Relaxed point defects in TaRhO4 (I41md)

Each is one defect in a periodic cell, named by the atoms that it adds and removes. Nearby atoms may have rearranged, and its site needn't be the most stable one. Unless it was free, the lattice is the bulk crystal's, which may come from another functional.

One interstitial Ta atom (O64Rh16Ta17, charge +4, atomic moments summing to 1 μB), loosely relaxed in r2SCAN:
97
Lattice="6.681 -6.681 6.0312 6.681 6.681 6.0312 -6.681 -6.681 6.0312" pbc="T T T"
O 0.137 -1.735 2.976
Ta 1.262 -0.001 2.978
Ta 3.352 -3.363 3.077
Ta -3.303 -3.305 3.091
O 3.065 -1.207 3.097
O 3.067 1.207 3.097
O 4.704 -3.285 4.433
O 4.705 3.288 4.433
O -1.957 -3.269 4.47
Rh 0.039 -3.275 4.51
O 2.03 -3.3 4.483
Ta 3.577 0.001 4.821
O 1.482 0.003 4.878
O -3.215 -5.354 5.903
O 3.27 -5.331 5.888
O 0.007 -4.645 6.011
Rh -3.308 -3.379 6.031
Rh 3.373 -3.378 6.037
Ta -0.018 -6.681 6.08
O 0.058 -2.018 6.106
O 6.72 -2.041 6.106
O 3.478 -1.398 6.06
O 3.481 1.398 6.061
O 6.719 2.038 6.104
Ta 6.74 -0.003 6.155
Ta 0.002 0.001 6.271
O -5.271 -6.676 7.127
O 5.267 -6.683 7.109
Rh -3.267 -6.681 7.427
Rh 3.287 -6.681 7.402
O -1.316 -6.683 7.494
O 1.331 -6.679 7.451
Ta 6.707 -3.363 7.55
O 5.357 -0.001 7.457
O 8.07 0.001 7.479
Ta 6.706 3.359 7.544
O 4.727 -3.461 7.591
O -2.01 -3.427 7.605
Ta 0.038 -3.371 7.597
O 2.067 -3.422 7.595
O 1.418 0.001 7.569
Rh 3.4 0 7.579
O 4.727 3.461 7.591
O 6.711 -2.043 8.949
O 6.71 2.044 8.949
O 0.036 -8.655 8.973
Rh 0.038 -6.68 9.01
Rh 5.49 -6.685 9.018
O 6.818 -4.945 9.009
O 0.034 -4.706 8.973
O 0.026 -2.009 8.966
Rh 0.028 0 9.033
Rh 6.698 0.001 8.997
O 3.51 -7.921 9.085
O 3.517 -5.443 9.085
Ta 3.379 -3.377 9.121
Ta 10.034 -3.318 9.109
O 3.433 -1.372 9.064
O 9.967 -1.354 9.055
O 3.435 1.371 9.064
O 9.97 1.354 9.055
Rh 0.031 -10.006 10.522
O 2.03 -9.996 10.478
Rh 0.032 -3.355 10.523
O 2.031 -3.369 10.478
O 4.724 -3.41 10.501
Rh 6.72 -3.406 10.541
O 8.711 -3.382 10.514
O 1.427 0.002 10.478
Ta 3.435 0 10.53
O 5.424 -0.002 10.531
O 7.951 0.001 10.55
O -1.223 -6.683 10.569
O 1.297 -6.68 10.578
Ta 9.904 0 10.571
Ta 3.238 -6.681 10.776
O 5.274 -6.685 10.95
O 9.949 -1.35 11.919
O 3.462 -1.327 11.934
O 0.022 -11.36 12.035
O 0.026 -2 12.036
O 6.691 -2.036 12.042
O 3.254 -8.075 12.06
O 3.257 -5.287 12.06
O 6.735 -4.662 12.137
Rh 3.374 -3.302 12.062
Rh 10.054 -3.303 12.068
O 2.026 -10.141 13.612
Rh 3.334 -6.681 13.582
O 5.314 -6.683 13.598
O 4.671 -3.251 13.636
Ta 6.719 -3.309 13.63
O 8.748 -3.262 13.626
O 2.026 -3.224 13.612
O 6.704 -4.672 14.996
O 5.257 -6.681 16.473
Ta 6.628 -6.68 17.815

One interstitial Ta atom (O64Rh16Ta17, charge +2, atomic moments summing to 1 μB), loosely relaxed in r2SCAN:
97
Lattice="6.681 -6.681 6.0312 6.681 6.681 6.0312 -6.681 -6.681 6.0312" pbc="T T T"
O 1.484 -0.023 1.367
Ta 1.264 -1.122 2.932
O -0.412 -2.088 2.994
O 3.359 -1.262 3.065
O 3.403 1.282 3.081
Ta 3.389 3.315 3.061
O 4.649 -3.365 4.412
O 2.006 -3.136 4.414
O -2.007 -3.419 4.506
Rh -0.036 -3.389 4.536
O 4.704 3.323 4.467
O 1.497 -0.176 4.62
Ta 3.56 0.079 4.712
O -3.302 -5.351 5.926
O 3.253 -5.309 5.883
Rh -3.354 -3.378 6.03
Rh 3.337 -3.315 5.995
O 6.643 -2.106 6.043
O 3.507 -1.342 5.991
O 3.373 1.397 6.02
O 0.111 -4.705 6.065
O -0.01 -2.006 6.074
Ta 6.743 -0.171 6.135
O 6.663 4.689 6.103
Ta 0.038 0.027 6.16
O 5.215 -6.634 7.118
Rh 3.278 -6.678 7.438
Ta 6.517 3.189 7.402
O -1.246 -6.66 7.456
O 1.323 -6.722 7.467
Rh -3.202 -6.642 7.469
O -2.004 -3.397 7.542
Ta 0.04 -3.356 7.541
O 4.663 -3.42 7.541
O 8.078 -0.073 7.475
O 1.417 -0.029 7.496
O 5.366 0.021 7.46
O 4.6 3.313 7.541
Ta 6.678 -3.391 7.648
O 2.046 -3.305 7.553
Rh 3.388 0.01 7.552
O 8.416 3.83 7.912
O 6.686 -1.982 8.941
O 0.014 -8.661 8.957
Rh 0.049 -6.666 9.024
Rh 5.819 -6.595 8.978
O 6.566 -4.762 8.959
O 0.054 -4.657 8.985
O 0.002 -2.041 8.983
Rh 0.036 -0.029 9.005
Rh 6.706 0.008 9.005
O 9.959 1.312 9.012
O 6.676 2.035 8.962
O 3.37 -7.981 9.079
O 3.312 -5.41 9.069
Ta 3.359 -3.373 9.111
O 3.404 -1.335 9.061
O 3.345 1.347 9.081
Ta 3.332 -9.986 9.171
O 4.744 -3.382 10.385
O 8.695 -3.362 10.442
Rh -0.011 -10.048 10.491
O 1.965 -10.022 10.487
Rh 6.697 -3.365 10.48
Rh 0.035 -3.343 10.544
O 2.02 -3.317 10.501
O 1.359 -0.041 10.537
O 8.027 -0.019 10.535
O -1.21 -6.671 10.593
O 1.311 -6.739 10.601
Ta 3.389 -0.021 10.559
O 5.398 0.026 10.552
Ta 10.021 -0.028 10.598
Ta 3.278 -6.654 10.683
O 5.307 -6.592 10.864
O 9.982 -1.357 11.939
O 3.316 -8.072 11.991
O 3.233 -5.312 12.034
Rh 9.999 -3.32 12.023
O 6.723 -2.058 12.044
O 3.428 -1.318 11.974
O 0.066 -11.339 12.067
O 0.078 -4.767 12.064
O 6.793 -4.654 12.073
Rh 3.313 -3.308 12.118
Ta 6.719 -0.05 12.06
Rh 3.364 -6.724 13.533
O 5.362 -6.67 13.513
O 2.014 -10.071 13.632
O 4.715 -3.316 13.624
Ta 6.765 -3.326 13.62
O 8.741 -3.302 13.614
O 6.72 -4.713 14.957
Ta 3.413 -3.457 15.039
O 3.397 -8.02 15.098
O 5.379 -6.652 16.553
Ta 6.696 -6.629 18.025

O in place of one Rh atom (O65Rh15Ta16, charge -1), loosely relaxed in r2SCAN:
96
Lattice="6.681 -6.681 6.0312 6.681 6.681 6.0312 -6.681 -6.681 6.0312" pbc="T T T"
Ta 0.002 -0.02 0.202
O 1.461 -0.069 1.323
O 3.329 1.294 3.04
Ta -3.339 -3.345 3.069
Ta 3.341 -3.346 3.07
O 0.002 -1.985 3.052
Ta 3.338 3.301 3.079
O 4.689 3.339 4.448
O -2 -3.369 4.461
Rh 0.001 -3.392 4.521
O 2.003 -3.369 4.461
O 4.688 -3.371 4.46
Ta 3.34 -0.032 4.599
O 1.44 -0.105 4.712
Ta 0.001 -0.079 5.948
Ta 0.002 -6.665 6.037
O -3.299 -5.36 5.951
O 3.303 -5.361 5.952
Rh -3.345 -3.371 6.028
Rh 3.347 -3.371 6.027
O 3.436 -1.389 5.978
O 3.403 1.339 5.963
Rh 3.349 3.328 6.021
O 0.001 -4.673 6.095
O 6.681 -4.656 6.137
O 0 -2.085 6.077
Ta 6.682 0.204 6.074
O 6.682 2.101 6.061
O 6.682 4.634 6.06
O 5.226 -6.749 7.357
Ta 6.682 -3.122 7.373
Rh -3.298 -6.71 7.493
O -1.311 -6.69 7.464
O 1.315 -6.69 7.463
Rh 3.302 -6.71 7.494
O 1.298 -0.014 7.483
Rh 3.318 -0.024 7.514
O 5.332 0.001 7.453
O 8.033 0 7.451
O -2.028 -3.362 7.589
O 2.03 -3.361 7.588
Ta 0.001 -3.349 7.63
O 4.689 -3.338 7.578
O 4.658 3.367 7.588
Ta 6.683 3.498 7.706
O 0.002 -8.729 8.968
Rh 0.002 -6.717 9.034
O 6.688 -5.784 9.009
O 0.002 -4.715 8.981
O 6.676 -4.49 9.031
O 0.002 -1.98 8.972
O 6.681 -2.027 8.979
Rh 0.001 0.001 9.046
Rh 6.683 0.002 9.009
O 6.683 1.993 8.951
O -3.274 -8.019 9.072
O 3.278 -8.019 9.073
O 3.354 -5.385 9.071
Ta 3.344 -3.379 9.11
O 3.335 -1.347 9.075
O 10.03 -1.348 9.075
O 3.327 1.306 9.068
O 10.038 1.306 9.07
O 1.997 -10.053 10.491
Rh 0.001 -10.035 10.542
O 4.686 -3.352 10.5
O 8.677 -3.354 10.5
Rh 0.001 -3.327 10.529
O 1.995 -3.34 10.48
O -1.294 -6.664 10.592
O 1.298 -6.663 10.592
Ta 3.344 -6.712 10.63
Rh 6.681 -3.316 10.579
O 1.311 -0.001 10.598
Ta 3.275 -0.017 10.591
O 5.359 -0.006 10.566
O 8.007 -0.006 10.566
Ta 10.091 -0.018 10.592
O 5.246 -6.78 10.739
O 0 -8.589 11.996
O 3.25 -8.069 12.01
O 3.281 -5.343 11.996
O 3.401 -1.365 11.971
O 9.964 -1.365 11.972
O 6.682 -4.691 12.081
Rh 3.335 -3.353 12.052
O 6.682 -2.017 12.137
Rh 3.365 -6.705 13.547
O 5.385 -6.697 13.514
O 1.993 -10.02 13.611
O 4.659 -3.384 13.598
Ta 6.682 -3.398 13.585
O 8.706 -3.384 13.598
O 2.026 -3.315 13.619
O 6.681 -4.685 15.033
O 5.373 -6.684 16.631

O in place of one Rh atom (O65Rh15Ta16, charge -3), loosely relaxed in r2SCAN:
96
Lattice="6.681 -6.681 6.0312 6.681 6.681 6.0312 -6.681 -6.681 6.0312" pbc="T T T"
Ta 0.037 -0.017 0.235
Ta 3.322 -3.3 3.069
O 0.165 -2.225 3.091
Ta 3.365 3.332 3.076
O 4.691 -3.34 4.443
O -1.967 -3.351 4.455
O 2.02 -3.385 4.481
O 4.699 3.34 4.468
Rh 0.035 -3.464 4.581
O 1.418 0.005 4.641
Ta 3.339 0.02 4.599
O -3.26 -5.318 5.935
O 3.239 -5.302 5.925
Rh -3.329 -3.332 6.01
Rh 3.355 -3.327 6.018
O 3.404 -1.339 5.968
O 3.378 1.38 5.972
O 6.705 -4.638 6.059
O 0.01 -2.02 6.061
O 6.681 -2.019 6.058
Ta 6.684 -0.028 6.132
O 6.706 1.997 6.126
O -0.007 -4.759 6.168
O -5.169 -6.592 7.314
O 5.108 -6.176 7.43
O 1.263 -6.785 7.474
Rh -3.261 -6.66 7.485
O -1.288 -6.734 7.482
Rh 3.22 -6.609 7.487
Ta 0.012 -3.327 7.54
O 1.275 -0.004 7.474
Rh 3.296 0.021 7.523
O 5.305 0.006 7.481
O 8.066 -0.016 7.48
Ta 6.697 -3.443 7.645
O -2.017 -3.319 7.56
O 2.033 -3.312 7.559
O 4.656 -3.342 7.593
O 4.654 3.366 7.59
Ta 6.678 3.436 7.592
O 5.849 -7.309 7.974
O 6.69 -1.994 8.948
O -0.008 -8.678 8.982
O 0.007 -4.668 8.976
O 6.734 -4.648 9.026
O 0.004 -2.054 9
Rh 6.688 0.002 9.013
O 6.701 1.991 8.976
Ta 3.36 -9.968 9.126
O -3.299 -7.982 9.074
O 3.294 -7.967 9.071
Rh -0.007 -6.677 9.055
O -3.273 -5.353 9.069
O 3.21 -5.333 9.088
Ta 3.341 -3.336 9.106
O 3.304 -1.307 9.076
Rh 0.001 -0.036 9.058
O 3.309 1.345 9.089
O 10.044 1.335 9.075
Rh 0.002 -10.021 10.544
O 1.995 -10.012 10.485
O 2.009 -3.32 10.5
O 4.701 -3.341 10.461
Rh 6.698 -3.307 10.533
O 8.695 -3.311 10.48
O 1.296 -6.67 10.619
Ta 3.334 -6.663 10.631
O -1.302 -6.646 10.622
Rh 0.019 -3.371 10.561
O 1.307 -0.027 10.635
Ta 3.269 0.012 10.598
O 5.346 -0.014 10.56
O 8.017 -0.033 10.576
Ta 10.099 0.013 10.592
O 5.257 -6.649 10.685
Ta 6.683 -6.657 11.93
O 3.295 -8.028 11.994
O 3.288 -5.312 12.007
Rh 3.364 -3.33 12.049
O 3.414 -1.337 11.973
O 10.013 -1.313 11.993
O 6.701 -4.633 12.086
Rh 10.027 -3.316 12.06
O 6.662 -2.067 12.126
O 0.04 -2.036 12.058
Ta 6.666 -0.085 12.06
O 5.411 -6.683 13.501
O 2.055 -10.025 13.611
Rh 3.391 -6.673 13.552
O 4.673 -3.362 13.623
O 2.059 -3.303 13.587
O 8.711 -3.335 13.624
Ta 6.692 -3.385 13.672
O 6.692 -4.728 15.025
O 3.392 -7.998 15.111
O 5.37 -6.683 16.673

O in place of one Rh atom (O65Rh15Ta16, charge -2, atomic moments summing to 0.9 μB), loosely relaxed in r2SCAN:
96
Lattice="6.681 -6.681 6.0312 6.681 6.681 6.0312 -6.681 -6.681 6.0312" pbc="T T T"
Ta 0.001 -0.023 0.188
O 3.326 1.295 3.039
Ta -3.34 -3.348 3.071
Ta 3.342 -3.349 3.071
O 0.002 -1.983 3.051
Ta 3.329 3.301 3.079
O 4.688 3.336 4.442
O -1.999 -3.367 4.456
Rh 0.001 -3.392 4.516
O 2.002 -3.367 4.456
O 4.688 -3.372 4.459
Ta 3.339 -0.032 4.598
O 1.447 -0.102 4.728
O -3.294 -5.358 5.948
O 3.299 -5.359 5.948
Ta 0.002 -6.659 6.047
Rh -3.343 -3.368 6.024
Rh 3.346 -3.368 6.024
O 3.45 -1.387 5.975
Ta 0.001 -0.079 5.961
O 3.41 1.337 5.965
Rh 3.35 3.326 6.018
O 0.001 -4.665 6.093
O 6.681 -4.656 6.136
O 0 -2.088 6.073
Ta 6.682 0.2 6.074
O 6.682 2.1 6.06
O 6.682 4.621 6.052
O -5.23 -6.76 7.33
O 5.235 -6.76 7.333
Ta 6.682 -3.134 7.381
Rh -3.3 -6.714 7.488
O -1.31 -6.682 7.467
O 1.314 -6.681 7.467
Rh 3.303 -6.713 7.489
O 1.302 -0.021 7.481
Rh 3.325 -0.023 7.515
O 5.336 -0.001 7.452
O 8.03 -0.002 7.452
O -2.028 -3.358 7.59
O 2.03 -3.358 7.589
Ta 0.001 -3.345 7.631
O 4.687 -3.338 7.574
O 4.658 3.366 7.589
Ta 6.682 3.503 7.702
O 6.683 1.994 8.943
O 0.002 -8.731 8.971
Rh 0.002 -6.712 9.033
O 0.002 -4.718 8.974
O 6.674 -4.488 9.028
O 0.002 -1.977 8.97
O 6.682 -2.034 8.986
Rh 6.683 0 9.01
O -3.277 -8.021 9.073
O 3.281 -8.021 9.074
O 6.689 -5.793 9.06
O 3.357 -5.385 9.07
Ta 3.354 -3.38 9.109
O 3.343 -1.349 9.075
O 10.021 -1.35 9.076
O 3.332 1.307 9.07
O 10.033 1.307 9.071
O 1.996 -10.053 10.491
Rh 0.001 -10.034 10.544
O 4.686 -3.357 10.502
O 8.676 -3.359 10.502
Rh 0.001 -3.332 10.521
O 1.996 -3.344 10.474
O -1.295 -6.66 10.595
O 1.299 -6.659 10.595
Ta 3.346 -6.713 10.629
Rh 6.681 -3.307 10.595
O 1.319 0.001 10.584
Ta 3.278 -0.018 10.599
O 5.36 -0.004 10.569
O 8.005 -0.004 10.569
Ta 10.087 -0.018 10.599
O 5.24 -6.777 10.756
O 0 -8.592 12.005
O 3.237 -8.067 12.007
O 3.275 -5.344 11.997
Rh 3.333 -3.355 12.05
O 3.403 -1.37 11.968
O 9.961 -1.371 11.969
O 6.682 -4.696 12.091
O 6.682 -1.997 12.16
Rh 3.359 -6.704 13.547
O 5.381 -6.703 13.512
O 1.995 -10.02 13.606
O 4.657 -3.383 13.597
Ta 6.682 -3.388 13.575
O 8.708 -3.384 13.597
O 2.026 -3.315 13.621
O 6.681 -4.674 15.031
Rh 6.682 -6.675 15.073
O 5.365 -6.681 16.616

O in place of one Ta atom (O65Rh16Ta15, charge -3), loosely relaxed in r2SCAN:
96
Lattice="6.681 -6.681 6.0312 6.681 6.681 6.0312 -6.681 -6.681 6.0312" pbc="T T T"
O 1.367 -0.307 1.634
Rh -0.005 -0.004 2.902
O -0.076 -2.004 2.982
Ta 3.342 -3.379 3.115
O 3.397 -1.33 3.083
O 3.304 1.322 3.077
O -2.001 -3.364 4.482
Rh -0.013 -3.349 4.513
O 1.984 -3.316 4.469
O 4.724 -3.348 4.453
O 4.696 3.313 4.458
O 1.325 -0.022 4.552
Ta 3.342 -0.009 4.603
Ta -0.01 -6.652 6.046
O 3.348 -5.359 5.992
O -3.378 -5.333 6.025
Rh 3.356 -3.365 6.021
Rh -3.337 -3.337 6.045
O 6.695 -2.004 6.048
O 3.371 -1.371 5.962
O 3.378 1.357 5.958
O 0.017 -4.64 6.076
O -0.022 -2.017 6.078
Ta 0.013 0.006 6.102
Ta 6.706 -0.002 6.086
O 1.416 -0.036 7.416
O -1.357 -6.668 7.464
O 1.322 -6.641 7.489
Ta 6.693 -3.463 7.528
Rh 3.396 -0.011 7.514
O 5.377 -0.001 7.476
O 8.026 -0.011 7.487
Rh -3.424 -6.68 7.566
Rh 3.383 -6.695 7.593
O 4.661 -3.375 7.577
O -2.012 -3.346 7.599
Ta 0.019 -3.32 7.627
O 2.039 -3.328 7.582
O 4.677 3.369 7.57
Ta 6.73 3.447 7.551
O 5.279 -6.397 7.695
O -0.002 -8.645 8.941
O -0.006 -4.702 8.939
Rh -0.01 -6.671 9.018
O 6.778 -4.679 9.006
O 0.001 -1.96 8.97
O 6.68 -2.015 8.958
O 6.697 2.004 8.968
O 3.378 -8.022 9.124
O 3.312 -5.334 9.136
Ta 3.382 -3.296 9.119
Ta 10.026 -3.33 9.121
O 3.441 -1.322 9.069
O 10.051 -1.316 9.092
Rh 6.691 -0.005 9.06
O 3.44 1.319 9.05
O 9.947 1.33 9.099
Ta 3.387 3.287 9.086
O 1.422 0.023 10.33
Rh 0.043 -9.99 10.526
O 2.036 -10.006 10.475
Rh 0.021 -3.369 10.525
O 4.711 -3.355 10.498
O 2.009 -3.337 10.467
Rh 6.705 -3.325 10.535
O 8.689 -3.316 10.502
O -1.324 -6.675 10.596
O 1.335 -6.698 10.573
Ta 3.36 -6.682 10.613
O 5.376 -6.659 10.59
Ta 3.205 0.007 10.648
O 5.352 0.025 10.61
O 8.023 -0.021 10.618
Ta 10.113 -0.038 10.657
O 11.843 -0.711 11.204
O 3.355 -8.017 12.011
O 3.328 -5.339 12.005
O 3.338 -1.349 12.015
O 0.088 -11.211 12.06
O 0.024 -4.688 12.072
O 6.715 -4.659 12.106
Rh 3.345 -3.34 12.057
Rh 10.021 -3.316 12.076
O 0.144 -2.205 12.074
O 6.67 -2.004 12.088
O 9.751 -1.344 12.146
O 5.32 -6.646 13.474
O 2.048 -9.984 13.634
Rh 3.331 -6.669 13.571
O 2.07 -3.35 13.636
O 4.659 -3.361 13.618
Ta 6.676 -3.301 13.613
O 8.708 -3.343 13.628
Rh 6.728 -6.628 14.991
O 6.751 -4.649 14.966
O 5.415 -6.264 16.369

O in place of one Ta atom (O65Rh16Ta15, charge -5), loosely relaxed in r2SCAN:
96
Lattice="6.681 -6.681 6.0312 6.681 6.681 6.0312 -6.681 -6.681 6.0312" pbc="T T T"
O 1.322 -0.024 1.449
O 0 -1.99 2.941
Rh 0.043 0 2.919
Ta 3.332 -3.446 3.118
O 3.357 -1.371 3.071
O 3.342 1.362 3.069
O 4.714 -3.354 4.458
O -1.991 -3.328 4.47
Rh 0.002 -3.332 4.493
O 1.986 -3.3 4.473
O 1.33 -0.024 4.539
Ta 3.327 -0.001 4.498
O 4.7 3.342 4.455
O 3.397 -1.309 5.949
O 3.394 1.308 5.948
O -3.36 -5.315 5.999
O -0.003 -4.646 6.036
Rh 3.347 -3.309 6.032
Rh 3.349 3.311 6.039
O 3.187 -5.279 6.057
O 0.004 -2.017 6.075
Ta 0.035 -0.005 6.1
O 5.424 -6.687 6.177
O 1.475 0.004 7.384
O -1.268 -6.678 7.462
O 1.239 -6.706 7.485
Ta 6.701 -3.471 7.539
Rh 3.443 0.001 7.517
O 5.446 -0.004 7.503
O 7.998 0 7.515
Ta 6.725 3.452 7.532
Rh -3.403 -6.685 7.568
Rh 3.247 -6.662 7.618
O 5.204 -6.359 7.586
Ta -0.001 -3.379 7.588
O -2.018 -3.322 7.598
O 2.033 -3.311 7.584
O 4.662 -3.334 7.581
O 4.679 3.343 7.579
O -0.006 -8.656 8.937
O 0.01 -4.72 8.933
O 0.048 -2.002 8.914
Rh 0.078 -0.01 8.88
Rh -0.006 -6.689 9.025
O 6.733 -4.685 9.001
O 6.702 -2.021 8.972
O 6.704 2.012 8.972
O 3.353 -8.026 9.13
Ta 3.376 -3.275 9.112
Ta 10.003 -3.236 9.134
O 3.442 -1.319 9.078
Rh 6.723 -0.004 9.093
O 3.444 1.324 9.074
Ta 3.383 3.28 9.093
O 3.299 -5.32 9.153
O 9.958 -1.308 9.16
O 9.98 1.301 9.169
O 1.407 -0.003 10.29
Rh 0.033 -9.995 10.512
O 2.024 -10.013 10.469
Rh 0.021 -3.376 10.506
O 4.703 -3.356 10.494
O 8.679 -3.38 10.517
O 2.008 -3.333 10.472
Rh 6.695 -3.348 10.534
O -1.335 -6.681 10.607
O 1.373 -6.699 10.597
Ta 3.405 -6.686 10.622
O 5.371 -6.673 10.615
O 5.305 -0.001 10.603
Ta 3.175 0.002 10.684
O 8.103 -0.008 10.659
Ta 10.397 -0.001 10.867
O 0.086 -11.174 12.05
O 3.339 -8.005 12.037
O 3.336 -5.36 12.033
O 0.023 -4.688 12.048
O 0.076 -2.196 12.046
O 3.328 -1.368 12.025
Ta 6.69 -0.006 11.97
Rh 3.341 -10.008 12.067
O 0.02 -8.684 12.055
Ta 0.032 -6.689 12.063
O 6.697 -4.67 12.107
Rh 3.344 -3.356 12.06
O 6.664 -2.041 12.079
O 9.883 -1.396 12.101
O 5.319 -6.685 13.447
O 2.051 -9.979 13.627
Rh 3.319 -6.682 13.627
O 2.065 -3.388 13.627
O 4.656 -3.374 13.623
O 8.707 -3.364 13.625
Ta 6.67 -3.316 13.624
O 6.716 -4.694 14.954
O 5.332 -6.74 16.107

O in place of one Ta atom (O65Rh16Ta15, charge -4, atomic moments summing to 0.9 μB), loosely relaxed in r2SCAN:
96
Lattice="6.681 -6.681 6.0312 6.681 6.681 6.0312 -6.681 -6.681 6.0312" pbc="T T T"
O 1.294 -0.027 1.5
O 0.009 -1.994 2.988
Ta 3.332 -3.385 3.111
O 3.322 -1.335 3.082
O 3.322 1.326 3.082
Ta 3.351 3.349 3.099
Rh -0.001 -3.353 4.512
O -1.991 -3.346 4.474
O 1.99 -3.341 4.481
O 4.717 -3.329 4.45
O 4.708 3.309 4.458
O 1.359 0.002 4.595
Ta 3.359 -0.012 4.6
O 3.368 -5.36 6.002
O -3.356 -5.313 6.009
Rh 3.36 -3.366 6.027
O 3.373 -1.37 5.968
O 3.4 1.354 5.96
Ta -0.012 -6.653 6.069
O 0.004 -4.637 6.081
O -0.004 -2.019 6.076
O 6.705 -2.002 6.054
Ta 0.01 0.007 6.085
Ta 6.711 -0.002 6.1
O 1.405 -0.029 7.423
O -1.362 -6.679 7.452
O 1.329 -6.625 7.479
Ta 6.709 -3.484 7.533
Rh 3.389 -0.007 7.516
O 5.366 -0.003 7.469
O 8.036 -0.01 7.487
Rh -3.453 -6.683 7.572
Rh 3.41 -6.688 7.606
O 5.346 -6.614 7.594
O 4.671 -3.365 7.574
O -2.013 -3.329 7.595
Ta 0.016 -3.318 7.624
O 2.041 -3.34 7.59
O 4.674 3.388 7.574
Ta 6.721 3.463 7.558
O 0.007 -8.641 8.932
O -0.016 -4.703 8.932
Rh -0.012 -6.669 9.006
Rh 6.682 -6.678 8.995
O 6.709 -4.678 9.022
O 0.013 -1.963 8.973
O 6.683 -2.02 8.951
Rh 0.051 0.049 8.972
O 6.689 2.006 8.961
O 3.359 -8.033 9.13
O 3.392 -5.32 9.134
Ta 3.397 -3.278 9.114
O 3.438 -1.316 9.068
O 10.041 -1.323 9.094
Rh 6.687 -0.006 9.052
O 3.442 1.319 9.054
O 9.952 1.33 9.105
Ta 3.383 3.278 9.095
O 1.433 0.026 10.334
Rh 0.034 -9.979 10.523
O 2.027 -10.005 10.474
Rh 0.032 -3.378 10.524
O 2.019 -3.358 10.462
O 4.706 -3.329 10.511
Rh 6.696 -3.318 10.539
O 8.681 -3.33 10.497
O -1.312 -6.697 10.591
O 1.325 -6.676 10.564
Ta 3.347 -6.679 10.594
O 5.344 -6.681 10.633
O 5.357 0.015 10.605
O 8.01 -0.015 10.608
Ta 3.211 0.009 10.681
Ta 10.096 -0.047 10.674
O 11.813 -0.767 11.176
O 0.064 -11.201 12.046
O 3.335 -8.001 12.014
O 3.323 -5.35 12.011
O 3.322 -1.361 12.028
Rh 3.345 -10.005 12.068
O 0.02 -4.691 12.075
O 6.699 -4.656 12.106
Rh 3.343 -3.349 12.063
Rh 10.022 -3.316 12.07
O 0.163 -2.21 12.068
O 6.679 -2.004 12.099
O 9.71 -1.348 12.139
O 5.333 -6.653 13.485
O 2.053 -9.999 13.633
Rh 3.339 -6.67 13.578
O 2.063 -3.369 13.634
O 4.659 -3.354 13.626
O 8.71 -3.358 13.625
Ta 6.681 -3.306 13.615
O 6.741 -4.651 14.974
O 5.409 -6.296 16.378

Rh in place of one O atom (O63Rh17Ta16, charge +1, atomic moments summing to 2 μB), loosely relaxed in r2SCAN:
96
Lattice="6.681 -6.681 6.0312 6.681 6.681 6.0312 -6.681 -6.681 6.0312" pbc="T T T"
O 1.31 -0.012 1.428
O -0.047 -2.107 2.992
O 3.328 1.345 3.046
Ta 3.334 -3.348 3.081
O 3.34 -1.323 3.051
O 1.969 -3.355 4.449
O 4.683 -3.341 4.447
O -2.028 -3.369 4.461
Rh -0.026 -3.393 4.533
O 4.69 3.361 4.477
O 1.308 -0.066 4.552
Ta 3.354 -0.035 4.602
O 3.316 1.341 5.948
Ta 6.647 -6.688 6.04
O -3.363 -5.347 5.966
O 3.312 -5.325 5.967
Rh 3.319 -3.35 6.002
O 3.34 -1.364 5.963
O 6.667 2.048 6.034
Ta -0.027 -6.657 6.122
O 0.003 -4.657 6.108
O 6.661 -4.666 6.071
O -0.012 -2.035 6.062
Ta -0.003 -0.014 6.094
Ta 6.692 0.092 6.073
O 6.661 4.661 6.074
Ta 6.539 -3.19 7.435
O 5.33 -0.011 7.442
Rh -3.35 -6.692 7.523
O 1.339 -6.665 7.475
Rh 3.323 -6.678 7.526
O 5.306 -6.682 7.455
O -1.38 -6.642 7.484
O 1.335 -0.014 7.477
Rh 3.332 -0.011 7.522
O 8.017 0.018 7.458
O 4.624 -3.362 7.565
O -1.992 -3.328 7.552
Ta 0.073 -3.327 7.606
O 2.047 -3.332 7.58
O 4.658 3.316 7.576
Ta 6.686 3.333 7.606
Rh 7.795 -4.787 8.944
O -0.007 -8.704 8.974
Rh 6.578 -6.767 9.02
Rh -0.018 -6.689 9.025
O -0.007 -4.682 8.974
O -0.011 -1.972 8.975
O 6.626 -2.027 8.965
Rh 6.666 -0.014 9.02
O 6.68 1.968 8.971
Ta 3.331 -10.027 9.082
O 3.332 -8.002 9.074
O 3.333 -5.359 9.082
Ta -3.2 -3.207 9.058
O 3.354 -1.332 9.085
O 3.327 1.308 9.069
O 9.997 1.316 9.085
Ta 3.333 -3.354 9.177
Rh 0.004 -10.027 10.53
O 1.998 -10.039 10.485
O 4.713 -3.37 10.485
Rh -0.006 -3.32 10.533
O 1.967 -3.325 10.49
Rh 6.696 -3.29 10.547
O 8.729 -3.249 10.458
O -1.331 -6.676 10.583
O 1.306 -6.658 10.568
Ta 3.322 -6.697 10.618
O 5.328 -6.681 10.6
O 1.31 0 10.587
Ta 3.35 0.004 10.604
O 5.359 0.016 10.585
O 7.97 -0.025 10.59
Ta 9.965 0.021 10.643
O 0.066 -8.627 12.026
O 3.317 -8.034 11.992
O 3.312 -5.326 11.977
Rh 3.335 -3.339 12.043
O 3.341 -1.345 11.988
O 10.017 -1.348 11.994
Rh 3.318 -10.036 12.058
O 6.715 -4.681 12.084
Rh 10.015 -3.341 12.054
O 6.608 -1.95 12.197
Rh 3.333 -6.657 13.538
O 5.324 -6.664 13.49
O 1.991 -9.96 13.639
O 4.633 -3.374 13.597
O 2.018 -3.334 13.593
Ta 6.663 -3.343 13.572
O 8.688 -3.345 13.595
O 6.662 -4.66 15.016
O 3.375 -7.947 15.092
Rh 6.662 -6.658 15.065
O 5.328 -6.667 16.618
